Relaxed structures from a DFT study of a Si vacancy near the interface of SiO2 on the polar faces of 4H-SiC

They can include metastable forms and reference structures, such as a clean host or a free molecule. Learned potentials proposed many of the starting structures, and made any amorphous part.

A periodic cell (C91H8O63Si119, charge +2), relaxed in r2SCAN:
281
Lattice="11.0972 0 0 -0.4268 11.089 0 -0.8096 0.6209 25.9901" pbc="T T T"
C 4.061 4.633 0.502
C 4.931 1.632 0.644
C 3.17 7.622 0.621
C 7.959 1.038 0.732
C 0.971 5.298 0.721
C 6.158 6.86 0.696
C 8.276 9.024 0.698
C 10.85 0.109 0.757
C 1.885 2.38 0.755
C 10.012 3.048 0.78
C 7.032 3.886 0.774
C 9.183 6.063 0.809
C 0.182 8.286 0.798
C 5.302 9.813 0.779
C 2.317 10.557 0.752
Si 3.625 2.896 1.224
Si 2.753 5.85 1.158
Si 6.594 2.172 1.339
Si 5.737 5.127 1.284
Si 7.853 7.318 1.342
Si 4.876 8.081 1.322
Si 1.895 8.815 1.33
Si 7.032 10.318 1.258
Si 1.458 0.659 1.368
Si 0.604 3.576 1.373
Si 8.737 4.314 1.381
Si -0.226 6.582 1.425
Si 9.982 9.497 1.367
Si 4.032 11.04 1.351
Si 9.632 1.362 1.486
C 2.748 5.839 3.124
C 6.593 2.148 3.235
C 3.618 2.895 3.162
C 5.727 5.108 3.193
C 7.874 7.315 3.232
C 4.876 8.068 3.214
C 1.903 8.802 3.227
C 7.032 10.309 3.188
C 4.033 11.033 3.238
C 1.467 0.666 3.256
C 9.599 1.386 3.328
C 0.616 3.606 3.26
C 8.733 4.353 3.261
C -0.224 6.568 3.286
C 9.998 9.519 3.256
Si 6.169 0.426 3.849
Si 3.183 1.176 3.845
Si 5.308 3.383 3.833
Si 2.338 4.121 3.81
Si 7.436 5.59 3.844
Si 4.446 6.336 3.811
Si 1.494 7.068 3.839
Si 6.59 8.568 3.823
Si 0.207 1.892 3.911
Si 8.296 2.63 3.882
Si 10.442 4.84 3.882
Si 9.58 7.801 3.876
Si 3.605 9.304 3.851
Si 0.618 10.024 3.866
Si 8.724 10.749 3.887
C 5.312 3.377 5.748
C 2.339 4.119 5.735
C 7.439 5.593 5.747
C 4.451 6.338 5.728
C 1.489 7.07 5.747
C 6.588 8.563 5.735
C 6.168 0.415 5.755
C 3.183 1.169 5.761
C 0.196 1.894 5.797
C 8.294 2.63 5.775
C 10.439 4.846 5.772
C 9.582 7.806 5.769
C 3.605 9.301 5.757
C 0.62 10.029 5.77
C 8.721 10.754 5.78
Si 7.863 7.325 6.347
Si 4.882 8.063 6.35
Si 1.48 0.667 6.392
Si 9.574 1.395 6.383
Si 6.585 2.135 6.374
Si 3.611 2.889 6.378
Si 0.634 3.624 6.374
Si 8.724 4.36 6.369
Si 5.728 5.107 6.351
Si 2.758 5.838 6.366
Si -0.222 6.575 6.362
Si 1.903 8.797 6.37
Si 10.01 9.532 6.382
Si 7.012 10.277 6.381
Si 4.036 11.023 6.378
C 7.859 7.335 8.24
C 1.48 0.672 8.296
C 9.57 1.393 8.273
C 6.581 2.123 8.276
C 3.613 2.883 8.293
C 0.636 3.625 8.267
C 8.725 4.361 8.265
C 5.726 5.108 8.254
C 2.752 5.834 8.279
C -0.222 6.582 8.254
C 4.881 8.059 8.266
C 1.902 8.799 8.276
C 10.013 9.541 8.278
C 7.011 10.277 8.293
C 4.036 11.017 8.296
Si 6.992 3.853 8.845
Si 9.153 6.118 8.831
Si 7.87 0.911 8.924
Si 4.882 1.65 8.939
Si 1.907 2.404 8.921
Si 10.03 3.112 8.858
Si 4.03 4.605 8.912
Si 1.043 5.344 8.901
Si 6.164 6.829 8.863
Si 3.174 7.559 8.879
Si 0.193 8.303 8.886
Si 8.303 9.05 8.879
Si 5.308 9.777 8.902
Si 2.329 10.524 8.907
Si -0.663 11.273 8.901
C 10.031 3.109 10.738
C 6.98 3.84 10.712
C 9.139 6.14 10.702
C 1.906 2.419 10.84
C 4.036 4.611 10.835
C 1.034 5.344 10.823
C 6.168 6.83 10.801
C 3.162 7.555 10.808
C 0.191 8.301 10.79
C 8.318 9.056 10.777
C 2.331 10.524 10.81
C -0.661 11.289 10.807
C 7.871 0.898 10.87
C 4.88 1.642 10.889
C 5.313 9.762 10.86
Si 8.715 4.371 11.131
Si 4.86 8.026 11.342
Si 1.481 0.687 11.409
Si 5.771 5.087 11.39
Si 2.744 5.829 11.443
Si -0.268 6.57 11.386
Si 7.876 7.353 11.381
Si 1.885 8.805 11.402
Si 10.031 9.561 11.381
Si 7.044 10.232 11.443
Si 9.585 1.432 11.457
Si 6.603 2.15 11.476
Si 3.601 2.9 11.506
Si 0.594 3.626 11.462
Si 4.023 10.99 11.478
C 8.704 4.406 12.866
C 1.504 0.694 13.273
C 5.817 5.135 13.274
C -0.309 6.544 13.296
C 7.834 7.478 13.33
C 1.867 8.786 13.286
C 10.06 9.592 13.267
C 9.582 1.48 13.447
C 6.628 2.147 13.43
C 0.555 3.643 13.425
C 2.756 5.866 13.355
C 7.086 10.076 13.375
C 4.06 10.927 13.411
C 3.596 2.925 13.482
Si 8.342 2.915 13.921
Si 10.184 4.811 13.882
Si 7.618 5.507 13.879
Si 4.507 6.33 13.893
Si 1.399 7.071 13.908
Si 9.67 7.874 13.867
Si 0.649 10.078 13.897
Si 6.2 0.355 14.031
Si 3.185 1.147 13.988
Si 0.245 1.891 14.013
Si 5.349 3.428 13.998
C 7.229 8.688 13.965
Si 3.484 9.222 14.047
Si 8.81 10.809 13.959
Si 2.239 4.196 14.07
C 8.716 4.448 15.199
O 7.132 8.629 15.302
H 1.244 7.157 15.352
O 4.806 6.271 15.513
O 9.614 7.976 15.496
O 0.7 10.222 15.541
O 2.988 1.012 15.611
O 5.518 3.71 15.609
O 3.381 8.897 15.636
O 8.804 10.561 15.59
O 5.643 11.444 15.625
O 0.461 1.674 15.664
O 1.976 4.506 15.671
Si 8.58 9.05 16.138
Si 1.552 0.559 16.251
H 8.705 4.48 16.285
Si 5.19 5.017 16.522
Si 2.378 5.159 17.118
O 2.405 6.779 17.091
Si 3.095 8.244 17.144
Si 6.239 0.698 17.193
H 10.447 1.825 17.179
O 7.458 1.746 17.31
O 3.882 4.653 17.385
O 6.275 5.382 17.648
O 8.65 8.923 17.695
O 1.65 0.441 17.844
O 4.887 1.386 17.762
O 4.563 8.155 17.789
O 6.121 10.346 17.879
O 10.01 1.504 17.977
O 2.133 9.164 18.048
O 1.498 4.59 18.338
Si 8.598 2.139 18.4
O 8.714 3.765 18.488
O 8.944 6.466 18.684
Si 5.573 9.043 18.687
Si 8.364 7.951 18.973
Si 1.485 10.35 18.962
Si 4.571 2.209 19.137
O 6.756 8.032 19.117
O 3.017 2.63 19.241
Si 5.896 5.044 19.245
O 5.534 3.473 19.299
Si 8.714 5.055 19.477
O 0.064 10.001 19.626
Si 1.896 3.706 19.664
O 8.133 1.447 19.782
H 4.826 5.896 19.751
O 4.806 9.569 19.98
O 7.239 5.215 20.128
O 0.55 2.98 20.193
O 2.493 10.704 20.191
O 4.968 1.188 20.314
O 9.061 8.582 20.259
O 9.824 4.848 20.617
Si 4.047 10.791 20.7
Si -0.998 9.69 20.814
O 2.448 4.655 20.879
Si 8.666 1.16 21.284
Si -0.498 3.587 21.292
O 9.252 10.981 21.287
O 9.53 2.467 21.713
O 1.052 6.698 21.745
O -0.22 9.026 22.064
O 7.355 0.926 22.219
Si 1.658 5.253 22.178
O 4.526 10.672 22.236
O 0.421 4.214 22.489
Si 0.198 7.635 22.755
Si 5.629 11.527 23.086
O 9.966 6.796 23.195
O 2.535 5.522 23.508
O 5.225 1.578 23.835
O 1.143 7.915 24.044
O 8.833 4.461 24.094
O 4.101 3.701 24.219
O 9.763 2.031 24.309
O 5.086 5.986 24.312
O 3.939 8.18 24.265
O 6.681 8.244 24.274
O 2.39 10.115 24.329
O 8.71 10.373 24.327
O 6.161 10.653 24.32
O -0.001 11.236 24.326
O 2.622 1.582 24.362
Si 9.59 5.878 24.467
Si 3.681 5.178 24.604
Si 4.072 2.207 24.748
Si 5.324 7.511 24.814
Si 2.444 8.559 24.759
Si 7.32 9.666 24.834
Si 1.499 11.317 24.895
Si 9.632 11.625 24.879
Si 8.797 3.122 25.038
O 7.446 2.139 25.325
O -0.094 5.663 25.282
O 8.55 6.766 25.352
H 0.995 3.013 25.649
H 6.253 4.495 25.669
H -0.648 8.86 25.693
H 4.458 10.443 25.676

A periodic cell (C91H8O63Si119, charge +2), relaxed in r2SCAN:
281
Lattice="11.0972 0 0 -0.4268 11.089 0 -0.8096 0.6209 25.9901" pbc="T T T"
C 4.052 4.619 0.506
C 4.921 1.618 0.635
C 3.161 7.609 0.633
C 7.946 1.024 0.732
C 0.958 5.283 0.723
C 6.147 6.848 0.701
C 8.265 9.01 0.701
C 2.305 10.541 0.75
C 10.838 0.094 0.755
C 1.873 2.364 0.752
C 9.999 3.031 0.777
C 7.019 3.872 0.777
C 9.169 6.048 0.814
C 0.17 8.271 0.801
C 5.291 9.798 0.776
Si 3.614 2.881 1.22
Si 2.741 5.836 1.161
Si 6.58 2.157 1.339
Si 5.726 5.114 1.289
Si 7.841 7.304 1.346
Si 4.865 8.068 1.328
Si 1.882 8.801 1.335
Si 7.02 10.304 1.258
Si 4.02 11.026 1.347
Si 1.446 0.643 1.366
Si 0.591 3.56 1.372
Si 8.724 4.297 1.382
Si -0.239 6.567 1.427
Si 9.97 9.482 1.368
Si 9.62 1.346 1.484
C 2.733 5.824 3.124
C 6.575 2.132 3.233
C 3.602 2.88 3.159
C 5.711 5.093 3.196
C 7.859 7.3 3.235
C 4.861 8.054 3.217
C 1.887 8.787 3.231
C 7.016 10.292 3.188
C 4.016 11.018 3.236
C 1.45 0.649 3.255
C 9.584 1.368 3.325
C 0.601 3.589 3.259
C 8.719 4.336 3.262
C -0.238 6.552 3.287
C 9.983 9.502 3.257
Si 6.151 0.41 3.848
Si 3.165 1.161 3.843
Si 5.29 3.368 3.832
Si 2.322 4.106 3.81
Si 7.42 5.573 3.844
Si 4.429 6.322 3.813
Si 1.48 7.052 3.841
Si 6.574 8.552 3.825
Si 0.192 1.876 3.909
Si 8.28 2.611 3.878
Si 10.428 4.823 3.881
Si 9.565 7.785 3.877
Si 3.588 9.289 3.853
Si 0.601 10.008 3.869
Si 8.708 10.732 3.885
C 5.289 3.361 5.746
C 2.32 4.106 5.735
C 7.421 5.573 5.747
C 4.432 6.323 5.729
C 1.474 7.053 5.749
C 6.568 8.544 5.736
C 6.145 0.398 5.752
C 3.159 1.156 5.758
C 0.177 1.877 5.795
C 8.274 2.609 5.769
C 10.423 4.828 5.771
C 9.565 7.786 5.771
C 3.584 9.285 5.76
C 0.599 10.01 5.776
C 8.702 10.734 5.776
Si 5.705 5.091 6.35
Si 7.843 7.305 6.342
Si 1.457 0.65 6.394
Si 9.556 1.374 6.376
Si 6.562 2.118 6.367
Si 3.587 2.875 6.379
Si 0.619 3.607 6.375
Si 8.707 4.337 6.358
Si 2.741 5.823 6.375
Si -0.234 6.556 6.359
Si 4.86 8.046 6.355
Si 1.884 8.778 6.379
Si 9.988 9.511 6.384
Si 6.991 10.26 6.375
Si 4.009 11.01 6.375
C 7.841 7.308 8.24
C 1.447 0.651 8.299
C 9.548 1.369 8.262
C 6.554 2.11 8.265
C 3.584 2.871 8.294
C 0.621 3.605 8.27
C 8.709 4.331 8.252
C 5.701 5.095 8.253
C 2.737 5.823 8.292
C -0.231 6.558 8.252
C 4.857 8.047 8.271
C 1.878 8.778 8.285
C 9.982 9.513 8.289
C 6.983 10.263 8.283
C 3.999 11.009 8.283
Si 10.018 3.08 8.85
Si 6.969 3.841 8.831
Si 9.149 6.08 8.796
Si 7.844 0.899 8.907
Si 4.851 1.639 8.93
Si 1.884 2.377 8.929
Si 4.008 4.59 8.926
Si 1.036 5.321 8.914
Si 6.135 6.814 8.861
Si 3.156 7.549 8.914
Si 0.172 8.278 8.896
Si 8.263 9.031 8.866
Si 5.27 9.777 8.895
Si 2.297 10.505 8.909
Si -0.695 11.246 8.903
C 10.028 3.061 10.724
C 6.963 3.843 10.691
C 9.157 6.079 10.674
C 7.835 0.898 10.838
C 1.04 5.315 10.839
C 6.139 6.831 10.812
C 3.159 7.559 10.841
C 0.153 8.269 10.802
C 8.239 9.032 10.812
C 5.251 9.791 10.796
C 2.279 10.506 10.813
C -0.715 11.239 10.811
C 4.844 1.645 10.869
C 1.879 2.377 10.86
C 4.021 4.597 10.856
Si 8.71 4.313 11.105
Si 7.88 7.269 11.197
Si 1.419 0.642 11.417
Si 6.568 2.162 11.436
Si 5.758 5.085 11.405
Si -0.26 6.529 11.407
Si 4.858 8.093 11.441
Si 1.852 8.786 11.425
Si 9.961 9.508 11.381
Si 6.929 10.269 11.429
Si 9.542 1.391 11.458
Si 3.571 2.884 11.521
Si 0.583 3.593 11.47
Si 2.751 5.834 11.482
Si 3.967 11.003 11.463
C 8.745 4.311 12.834
C 1.377 0.615 13.308
C 5.85 5.151 13.284
C -0.298 6.479 13.307
C 1.805 8.788 13.334
C 9.859 9.458 13.254
C 9.502 1.381 13.449
C 6.582 2.204 13.355
C 0.56 3.582 13.438
C 2.804 5.885 13.395
C 4.936 8.199 13.374
C 6.81 10.214 13.354
C 3.935 11.005 13.388
C 3.553 2.907 13.522
Si 7.706 5.422 13.84
C 6.28 8.833 13.839
Si 0.478 9.976 13.838
Si 6.052 0.497 13.948
Si 8.32 2.854 13.89
Si 10.211 4.736 13.863
Si 1.397 7.045 13.937
Si 9.486 7.659 13.86
Si 3.078 1.111 13.985
Si 0.15 1.836 14.01
Si 5.34 3.449 13.98
Si 4.609 6.388 13.961
Si 3.494 9.268 14.035
Si 8.576 10.684 13.951
Si 2.248 4.2 14.087
O 6.981 8.194 14.615
C 8.758 4.351 15.172
H 1.232 7.12 15.386
O 5.98 0.617 15.548
O 9.694 7.922 15.476
O 2.829 0.759 15.595
O 5.553 3.675 15.593
O 4.827 6.221 15.579
O 3.31 8.954 15.643
O 8.733 10.459 15.586
O 0.38 1.627 15.679
O 1.999 4.491 15.699
O 0.233 10.099 15.68
Si 9.756 9.367 16.194
Si 1.406 0.516 16.315
H 8.719 4.417 16.255
Si 5.232 4.959 16.535
Si 6.224 0.934 17.105
Si 2.452 5.146 17.133
O 2.544 6.764 17.111
Si 3.164 8.265 17.132
H 10.446 1.978 17.183
O 7.474 1.939 17.282
O 3.934 4.575 17.412
O 6.341 5.323 17.635
O 4.904 1.64 17.728
O 9.591 9.098 17.742
O 6.114 10.571 17.723
O 4.65 8.297 17.756
O 10.011 1.574 17.942
O 1.165 11.458 17.884
O 2.102 9.101 18.03
Si 8.618 2.25 18.395
O 1.56 4.599 18.357
O 8.804 3.867 18.493
O 7.149 8.312 18.539
Si 5.792 9.19 18.486
O 9.175 6.577 18.608
Si 8.738 8.132 18.784
Si 1.587 10.298 19.003
Si 4.643 2.313 19.193
Si 5.985 5.138 19.251
O 3.073 2.652 19.369
Si 8.836 5.201 19.429
O 5.567 3.594 19.481
Si 1.941 3.748 19.709
H 4.946 6.066 19.692
O 8.166 1.527 19.768
O 0.246 10.047 19.836
O 5.219 9.606 19.932
O 7.357 5.415 20.057
O 2.766 10.617 20.063
O 5.136 1.193 20.237
O 0.583 3.028 20.218
O 9.127 8.685 20.236
O 9.907 4.954 20.6
Si 4.304 10.763 20.601
O 2.464 4.736 20.903
Si -0.951 9.76 20.894
Si 8.695 1.245 21.277
Si -0.473 3.668 21.29
O 9.301 11.077 21.294
O 9.53 2.571 21.701
O 1.049 6.766 21.777
O 7.401 0.995 22.231
Si 1.665 5.32 22.198
O -0.293 9.062 22.187
O 4.651 10.659 22.171
O 0.435 4.273 22.506
Si 0.164 7.653 22.808
Si 5.676 11.55 23.075
O 9.945 6.779 23.207
O 2.54 5.568 23.53
O 5.207 1.567 23.805
O 8.814 4.443 24.095
O 1.106 7.908 24.102
O 4.071 3.693 24.208
O 9.736 2.008 24.3
O 5.092 5.971 24.323
O 3.922 8.157 24.272
O 6.66 8.247 24.275
O 2.385 10.098 24.327
O 8.717 10.342 24.331
O 6.186 10.677 24.32
O -0.006 11.232 24.324
O 2.614 1.565 24.358
Si 9.569 5.858 24.474
Si 3.68 5.174 24.613
Si 4.064 2.195 24.733
Si 5.314 7.5 24.82
Si 2.432 8.546 24.775
Si 7.317 9.658 24.836
Si 1.493 11.302 24.893
Si 9.624 11.608 24.877
Si 8.779 3.103 25.036
O 7.422 2.131 25.325
O -0.114 5.642 25.287
O 8.527 6.747 25.355
H 0.981 2.996 25.647
H 6.241 4.483 25.672
H -0.659 8.845 25.696
H 4.449 10.427 25.673

A periodic cell (C91H8O63Si119, charge +3, net moment 1 μB), relaxed in r2SCAN:
281
Lattice="11.0972 0 0 -0.4268 11.089 0 -0.8096 0.6209 25.9901" pbc="T T T"
C 4.055 4.635 0.5
C 4.928 1.636 0.645
C 3.169 7.627 0.604
C 7.962 1.04 0.721
C 0.958 5.287 0.698
C 6.166 6.861 0.689
C 8.284 9.027 0.694
C 2.319 10.565 0.747
C 10.854 0.112 0.751
C 1.886 2.386 0.753
C 10.01 3.044 0.771
C 7.027 3.887 0.767
C 9.198 6.049 0.779
C 0.192 8.292 0.79
C 5.303 9.818 0.774
Si 3.624 2.904 1.233
Si 2.76 5.87 1.167
Si 6.587 2.175 1.342
Si 5.734 5.134 1.289
Si 4.876 8.091 1.321
Si 1.905 8.83 1.334
Si 7.029 10.325 1.261
Si 1.459 0.664 1.371
Si 0.594 3.569 1.382
Si 8.732 4.305 1.383
Si -0.22 6.614 1.443
Si 7.848 7.342 1.352
Si 9.984 9.509 1.372
Si 4.031 11.048 1.356
Si 9.632 1.361 1.489
C 2.752 5.848 3.12
C 6.599 2.153 3.231
C 3.624 2.904 3.162
C 5.733 5.114 3.191
C 7.886 7.318 3.228
C 4.883 8.073 3.208
C 1.912 8.81 3.225
C 7.04 10.313 3.184
C 4.039 11.039 3.238
C 1.474 0.674 3.254
C 9.607 1.391 3.324
C 0.622 3.614 3.257
C 8.739 4.359 3.255
C -0.216 6.574 3.282
C 10.009 9.524 3.253
Si 5.314 3.392 3.842
Si 2.345 4.13 3.818
Si 4.455 6.346 3.821
Si 1.508 7.082 3.85
Si 6.594 8.577 3.83
Si 6.174 0.434 3.856
Si 3.189 1.185 3.852
Si 0.214 1.899 3.916
Si 8.302 2.634 3.885
Si 10.447 4.845 3.888
Si 7.441 5.595 3.852
Si 9.587 7.815 3.889
Si 3.614 9.313 3.862
Si 0.628 10.034 3.875
Si 8.731 10.756 3.892
C 2.35 4.134 5.735
C 7.451 5.601 5.748
C 4.464 6.349 5.73
C 1.503 7.08 5.747
C 6.6 8.57 5.733
C 6.178 0.425 5.753
C 3.192 1.184 5.758
C 0.207 1.905 5.794
C 8.304 2.638 5.769
C 5.323 3.391 5.75
C 10.45 4.856 5.769
C 9.595 7.813 5.771
C 3.619 9.309 5.761
C 0.633 10.037 5.773
C 8.734 10.761 5.776
Si 1.491 0.678 6.397
Si 9.586 1.403 6.383
Si 6.595 2.146 6.378
Si 3.621 2.904 6.386
Si 0.648 3.635 6.379
Si 8.736 4.365 6.371
Si 5.741 5.121 6.367
Si 2.774 5.851 6.382
Si -0.205 6.582 6.369
Si 7.875 7.332 6.359
Si 4.897 8.07 6.37
Si 1.919 8.805 6.387
Si 10.023 9.539 6.392
Si 7.025 10.286 6.385
Si 4.043 11.037 6.382
C 7.883 7.341 8.245
C 1.49 0.685 8.291
C 9.583 1.401 8.265
C 6.592 2.139 8.272
C 3.626 2.906 8.295
C 0.655 3.638 8.266
C 8.741 4.363 8.257
C 5.746 5.132 8.269
C 2.778 5.856 8.29
C -0.196 6.588 8.252
C 4.907 8.071 8.279
C 1.923 8.806 8.285
C 10.025 9.545 8.283
C 7.023 10.29 8.284
C 4.04 11.038 8.282
Si 7.005 3.869 8.848
Si 9.18 6.116 8.82
Si 7.88 0.924 8.916
Si 4.889 1.668 8.936
Si 1.923 2.414 8.925
Si 10.051 3.115 8.854
Si 4.052 4.628 8.931
Si 1.076 5.354 8.911
Si 6.197 6.852 8.908
Si 3.207 7.58 8.923
Si 0.213 8.309 8.894
Si 8.308 9.058 8.886
Si 5.311 9.803 8.899
Si 2.338 10.537 8.909
Si -0.651 11.28 8.896
C 10.06 3.101 10.729
C 6.997 3.862 10.715
C 9.196 6.108 10.678
C 1.924 2.425 10.841
C 1.093 5.348 10.831
C 3.224 7.592 10.849
C 0.204 8.301 10.794
C 8.308 9.075 10.793
C 5.295 9.816 10.799
C 2.325 10.541 10.803
C -0.656 11.292 10.793
C 7.874 0.92 10.856
C 4.882 1.673 10.878
C 4.07 4.641 10.86
C 6.227 6.87 10.863
Si 8.743 4.355 11.112
Si 1.477 0.693 11.409
Si 9.592 1.421 11.443
Si 5.805 5.125 11.414
Si -0.219 6.55 11.377
Si 7.988 7.329 11.414
Si 1.906 8.818 11.419
Si 10.029 9.569 11.366
Si 6.983 10.268 11.414
Si 6.601 2.173 11.457
Si 3.612 2.929 11.511
Si 0.622 3.63 11.461
Si 2.796 5.874 11.486
Si 4.933 8.118 11.461
Si 4.008 11.026 11.467
C 8.751 4.313 12.851
C 9.972 9.538 13.245
C 1.45 0.682 13.268
C 5.846 5.145 13.322
C -0.302 6.513 13.287
C 1.862 8.815 13.3
C 6.882 10.163 13.342
C 9.564 1.4 13.439
C 6.609 2.186 13.416
C 0.574 3.627 13.422
C 2.82 5.929 13.408
C 5.046 8.219 13.431
C 3.975 11.022 13.4
C 3.581 2.957 13.489
Si 9.471 7.759 13.592
Si 8.369 2.801 13.911
Si 10.221 4.772 13.872
Si 7.621 5.163 13.939
Si 1.396 7.105 13.926
Si 0.585 10.052 13.899
Si 8.665 10.716 13.92
Si 6.081 0.469 13.999
Si 3.123 1.179 13.975
Si 0.218 1.867 14.012
Si 5.327 3.43 14.025
Si 4.61 6.407 14.008
C 6.252 8.952 13.971
Si 2.256 4.236 14.08
Si 3.505 9.292 14.067
O 8.967 7.702 15.148
C 8.768 4.293 15.221
O 6.627 8.61 15.189
H 1.179 7.198 15.366
O 0.618 10.221 15.541
O 8.594 10.384 15.53
O 6.03 0.384 15.6
O 2.93 1.026 15.597
O 5.521 3.681 15.639
O 4.836 6.229 15.616
O 0.406 1.667 15.665
O 1.957 4.504 15.682
O 3.318 8.947 15.661
Si 8.171 8.88 15.932
Si 1.504 0.553 16.243
H 8.729 4.315 16.307
Si 5.174 4.962 16.592
Si 2.356 5.15 17.133
O 2.385 6.768 17.085
Si 3.047 8.251 17.139
Si 6.197 0.675 17.184
H 10.415 1.792 17.195
O 7.423 1.713 17.312
O 3.847 4.605 17.421
O 8.404 8.657 17.461
O 6.258 5.322 17.719
O 1.641 0.445 17.832
O 4.854 1.357 17.778
O 4.508 8.139 17.8
O 6.071 10.304 17.843
O 9.971 1.455 17.983
O 2.079 9.143 18.067
Si 8.561 2.092 18.408
O 1.47 4.582 18.353
O 8.682 3.714 18.516
O 8.879 6.394 18.695
Si 5.522 9.018 18.692
Si 8.269 7.879 18.883
Si 1.459 10.358 18.954
Si 4.533 2.177 19.154
O 2.979 2.594 19.244
O 6.68 7.992 19.158
O 5.493 3.435 19.345
Si 5.866 5.001 19.314
Si 8.674 5.001 19.51
O 0.029 10.057 19.606
Si 1.869 3.679 19.665
O 8.086 1.4 19.786
H 4.801 5.86 19.816
O 4.776 9.565 19.987
O 9.034 8.625 20.064
O 0.524 2.952 20.2
O 7.214 5.151 20.195
O 2.457 10.693 20.199
O 4.932 1.169 20.34
O 9.799 4.816 20.639
Si 10.046 9.679 20.741
Si 4.007 10.773 20.711
O 2.431 4.61 20.894
Si 8.628 1.126 21.283
Si -0.522 3.551 21.299
O 9.191 10.932 21.296
O 9.506 2.426 21.714
O 1.044 6.663 21.736
O -0.29 8.97 21.982
O 7.323 0.911 22.232
Si 1.637 5.216 22.178
O 4.487 10.648 22.251
O 0.395 4.185 22.503
Si 0.186 7.626 22.709
Si 5.598 11.502 23.082
O 9.957 6.785 23.178
O 2.504 5.499 23.522
O 5.211 1.551 23.857
O 1.133 7.949 23.995
O 8.82 4.457 24.095
O 4.121 3.703 24.224
O 9.763 2.029 24.308
O 5.076 5.989 24.306
O 3.94 8.186 24.256
O 6.7 8.224 24.282
O 2.402 10.131 24.33
O 8.707 10.372 24.326
O 6.143 10.627 24.318
O -0.001 11.224 24.322
O 2.603 1.603 24.368
Si 9.581 5.869 24.433
Si 3.675 5.175 24.594
Si 4.064 2.208 24.747
Si 2.438 8.568 24.728
Si 5.322 7.512 24.801
Si 7.318 9.663 24.823
Si 1.499 11.326 24.888
Si 9.634 11.62 24.869
Si 8.792 3.111 25.031
O 7.44 2.131 25.323
O -0.108 5.722 25.288
O 8.57 6.768 25.36
H 0.997 3.021 25.647
H 6.249 4.493 25.662
H -0.638 8.861 25.685
H 4.459 10.451 25.672
